Relaxed structures: Ag(111) on Nb2O5(100) (B-type pentoxide structure)

The metal film is strained to fit the substrate, and the learned potential PET-MAD placed it. DFT then relaxed the substrate's upper half and the film's two nearest planes, with the rest of the film rigid.

The substrate's slab alone (32 Nb and 80 O atoms), relaxed in r2SCAN+rVV10:
112
Lattice="4.8681 5.5486 0 -9.7362 11.0973 0 0 0 31.8492" pbc="T T F"
O 0.163 0.683 5.501
O -0.161 3.457 5.5
O -4.705 6.231 5.501
O 0.163 6.231 5.501
O -5.029 9.005 5.5
O -0.161 9.005 5.5
O -4.705 11.78 5.501
O -5.029 14.554 5.5
Nb -1.082 1.837 6.291
O -2.546 3.198 6.31
O 2.322 3.198 6.31
Nb -3.788 4.612 6.29
Nb 1.08 4.612 6.29
O -2.32 5.971 6.311
O 2.548 5.971 6.311
Nb -5.95 7.386 6.291
Nb -1.082 7.386 6.291
O -7.414 8.746 6.31
O -2.546 8.746 6.31
Nb -8.656 10.16 6.29
Nb -3.788 10.16 6.29
O -7.188 11.52 6.311
O -2.32 11.52 6.311
Nb -5.95 12.934 6.291
O -0.503 1.952 8.089
O 0.503 4.726 8.088
O -5.371 7.501 8.089
O -0.503 7.501 8.089
O -4.365 10.275 8.088
O 0.503 10.275 8.088
O -5.371 13.049 8.089
O -4.365 15.823 8.088
O -2.157 3.862 9.42
O 2.711 3.862 9.42
O -2.711 6.636 9.42
O 2.157 6.636 9.42
O -7.025 9.411 9.42
O -2.157 9.411 9.42
O -7.579 12.185 9.42
O -2.711 12.185 9.42
Nb -1.182 2.398 9.815
Nb -3.686 5.172 9.814
Nb 1.182 5.172 9.814
Nb -6.05 7.947 9.815
Nb -1.182 7.947 9.815
Nb -8.554 10.72 9.814
Nb -3.686 10.72 9.814
Nb -6.05 13.495 9.815
O -0.35 0.518 10.629
O 0.35 3.292 10.629
O -5.218 6.066 10.629
O -0.35 6.066 10.629
O -4.518 8.841 10.629
O 0.35 8.841 10.629
O -5.218 11.615 10.629
O -4.518 14.389 10.629
O -2.781 5.01 11.717
O 2.088 5.008 11.717
O -2.088 7.784 11.72
O 2.783 7.782 11.715
O -7.649 10.559 11.717
O -2.781 10.554 11.72
O -6.954 13.332 11.719
O -2.087 13.329 11.717
Nb 1.252 3.132 12.534
Nb -1.251 5.906 12.535
Nb 3.618 5.904 12.532
Nb -3.619 8.677 12.533
Nb 1.255 8.679 12.531
Nb -6.121 11.455 12.534
Nb -1.252 11.451 12.534
Nb -3.615 14.228 12.531
O 0.277 1.667 12.927
O -0.272 4.443 12.928
O -4.598 7.214 12.927
O 0.279 7.216 12.926
O -5.144 9.991 12.925
O -0.276 9.987 12.928
O -4.591 12.764 12.928
O -5.142 15.538 12.928
O -2.912 3.584 14.244
O -7.787 9.129 14.247
O 1.935 3.578 14.259
O -1.926 6.357 14.258
O 2.935 6.355 14.254
O -2.961 9.107 14.271
O -6.796 11.902 14.261
O -1.942 11.886 14.261
O -0.105 2.338 16.033
O 0.128 5.115 16.046
Nb 3.522 6.471 16.05
O -0.095 7.89 16.007
Nb 1.378 9.258 16.043
O 0.132 10.662 16.004
O -4.975 13.441 16.023
Nb -3.502 14.8 16.044
O -4.742 16.212 16.012
Nb 1.36 3.698 16.058
Nb -1.331 6.487 16.053
O -4.973 7.873 16.071
Nb -3.556 9.208 16.062
O -4.745 10.663 16.055
Nb -6.211 12.028 16.057
Nb -1.383 11.971 16.065
O 2.615 4.848 16.84
O -2.254 4.851 16.839
O 2.276 7.625 16.839
O -7.132 10.4 16.843
O -2.266 10.397 16.84
O -2.592 13.177 16.831
O -2.564 7.628 16.863
O -7.455 13.174 16.852

The substrate's slab alone (32 Nb and 80 O atoms), relaxed in r2SCAN+rVV10:
112
Lattice="4.8681 5.5486 0 -9.7362 11.0973 0 0 0 31.8492" pbc="T T F"
O 0.163 0.683 5.501
O -0.161 3.457 5.5
O -4.705 6.231 5.501
O 0.163 6.231 5.501
O -5.029 9.005 5.5
O -0.161 9.005 5.5
O -4.705 11.78 5.501
O -5.029 14.554 5.5
Nb -1.082 1.837 6.291
O -2.546 3.198 6.31
O 2.322 3.198 6.31
Nb -3.788 4.612 6.29
Nb 1.08 4.612 6.29
O -2.32 5.971 6.311
O 2.548 5.971 6.311
Nb -5.95 7.386 6.291
Nb -1.082 7.386 6.291
O -7.414 8.746 6.31
O -2.546 8.746 6.31
Nb -8.656 10.16 6.29
Nb -3.788 10.16 6.29
O -7.188 11.52 6.311
O -2.32 11.52 6.311
Nb -5.95 12.934 6.291
O -0.503 1.952 8.089
O 0.503 4.726 8.088
O -5.371 7.501 8.089
O -0.503 7.501 8.089
O -4.365 10.275 8.088
O 0.503 10.275 8.088
O -5.371 13.049 8.089
O -4.365 15.823 8.088
O -2.157 3.862 9.42
O 2.711 3.862 9.42
O -2.711 6.636 9.42
O 2.157 6.636 9.42
O -7.025 9.411 9.42
O -2.157 9.411 9.42
O -7.579 12.185 9.42
O -2.711 12.185 9.42
Nb -1.182 2.398 9.815
Nb -3.686 5.172 9.814
Nb 1.182 5.172 9.814
Nb -6.05 7.947 9.815
Nb -1.182 7.947 9.815
Nb -8.554 10.72 9.814
Nb -3.686 10.72 9.814
Nb -6.05 13.495 9.815
O -0.35 0.518 10.629
O 0.35 3.292 10.629
O -5.218 6.066 10.629
O -0.35 6.066 10.629
O -4.518 8.841 10.629
O 0.35 8.841 10.629
O -5.218 11.615 10.629
O -4.518 14.389 10.629
O -2.784 5.008 11.718
O 2.084 5.008 11.718
O -2.084 7.783 11.718
O 2.784 7.783 11.718
O -7.652 10.557 11.718
O -2.784 10.557 11.718
O -6.952 13.331 11.718
O -2.084 13.331 11.718
Nb 1.252 3.127 12.534
Nb -1.251 5.901 12.532
Nb 3.617 5.901 12.532
Nb -3.616 8.676 12.534
Nb 1.252 8.676 12.534
Nb -6.119 11.45 12.532
Nb -1.251 11.45 12.532
Nb -3.616 14.225 12.534
O 0.278 1.663 12.927
O -0.277 4.437 12.926
O -4.59 7.211 12.927
O 0.278 7.211 12.927
O -5.146 9.985 12.926
O -0.277 9.985 12.926
O -4.59 12.76 12.927
O -5.146 15.534 12.926
O -2.937 3.573 14.26
O 1.931 3.573 14.26
O -1.932 6.347 14.257
O 2.936 6.347 14.257
O -7.805 9.122 14.26
O -2.937 9.122 14.26
O -6.801 11.896 14.257
O -1.932 11.896 14.257
O -0.123 2.329 16.036
O 0.104 5.1 16.039
O -4.991 7.878 16.036
O -0.123 7.878 16.036
O -4.764 10.649 16.039
O 0.104 10.649 16.039
O -4.991 13.427 16.036
O -4.764 16.197 16.039
Nb 1.353 3.685 16.059
Nb -1.352 6.461 16.055
Nb 3.516 6.461 16.055
Nb -3.515 9.234 16.059
Nb 1.353 9.234 16.059
Nb -6.22 12.009 16.055
Nb -1.352 12.009 16.055
Nb -3.515 14.782 16.059
O -2.282 4.843 16.85
O 2.586 4.843 16.85
O -2.605 7.615 16.845
O 2.263 7.615 16.845
O -7.15 10.392 16.85
O -2.282 10.392 16.85
O -7.473 13.164 16.845
O -2.605 13.164 16.845

The strained film alone (60 Ag atoms), relaxed in r2SCAN+rVV10:
60
Lattice="4.8681 5.5486 0 -9.7362 11.0973 0 0 0 31.8492" pbc="T T F"
Ag -1.097 2.883 19.104
Ag 1.824 3.253 19.104
Ag -3.044 5.103 19.104
Ag -0.123 5.473 19.104
Ag 2.798 5.843 19.104
Ag -4.991 7.322 19.104
Ag -2.07 7.692 19.104
Ag 0.851 8.062 19.104
Ag -6.938 9.542 19.104
Ag -4.018 9.912 19.104
Ag -1.097 10.281 19.104
Ag -8.886 11.761 19.104
Ag -5.965 12.131 19.104
Ag -3.044 12.501 19.104
Ag -4.991 14.72 19.104
Ag -0.682 1.255 21.446
Ag -2.629 3.475 21.446
Ag 0.292 3.845 21.446
Ag 3.213 4.214 21.446
Ag -4.576 5.694 21.446
Ag -1.655 6.064 21.446
Ag 1.266 6.434 21.446
Ag -6.523 7.914 21.446
Ag -3.603 8.284 21.446
Ag -0.682 8.653 21.446
Ag -8.471 10.133 21.446
Ag -5.55 10.503 21.446
Ag -2.629 10.873 21.446
Ag -7.497 12.722 21.446
Ag -4.576 13.092 21.446
Ag 0.719 2.214 23.774
Ag -1.228 4.433 23.774
Ag 1.692 4.803 23.774
Ag -3.176 6.653 23.774
Ag -0.255 7.023 23.774
Ag 2.666 7.392 23.774
Ag -5.123 8.872 23.774
Ag -2.202 9.242 23.774
Ag 0.719 9.612 23.774
Ag -7.07 11.091 23.774
Ag -4.149 11.461 23.774
Ag -1.228 11.831 23.774
Ag -6.097 13.681 23.774
Ag -3.176 14.051 23.774
Ag -5.123 16.27 23.774
Ag -0.904 2.83 26.127
Ag 2.017 3.2 26.127
Ag -2.851 5.05 26.127
Ag 0.07 5.42 26.127
Ag 2.991 5.789 26.127
Ag -4.798 7.269 26.127
Ag -1.878 7.639 26.127
Ag 1.043 8.009 26.127
Ag -6.746 9.489 26.127
Ag -3.825 9.858 26.127
Ag -0.904 10.228 26.127
Ag -8.693 11.708 26.127
Ag -5.772 12.078 26.127
Ag -2.851 12.448 26.127
Ag -4.798 14.667 26.127
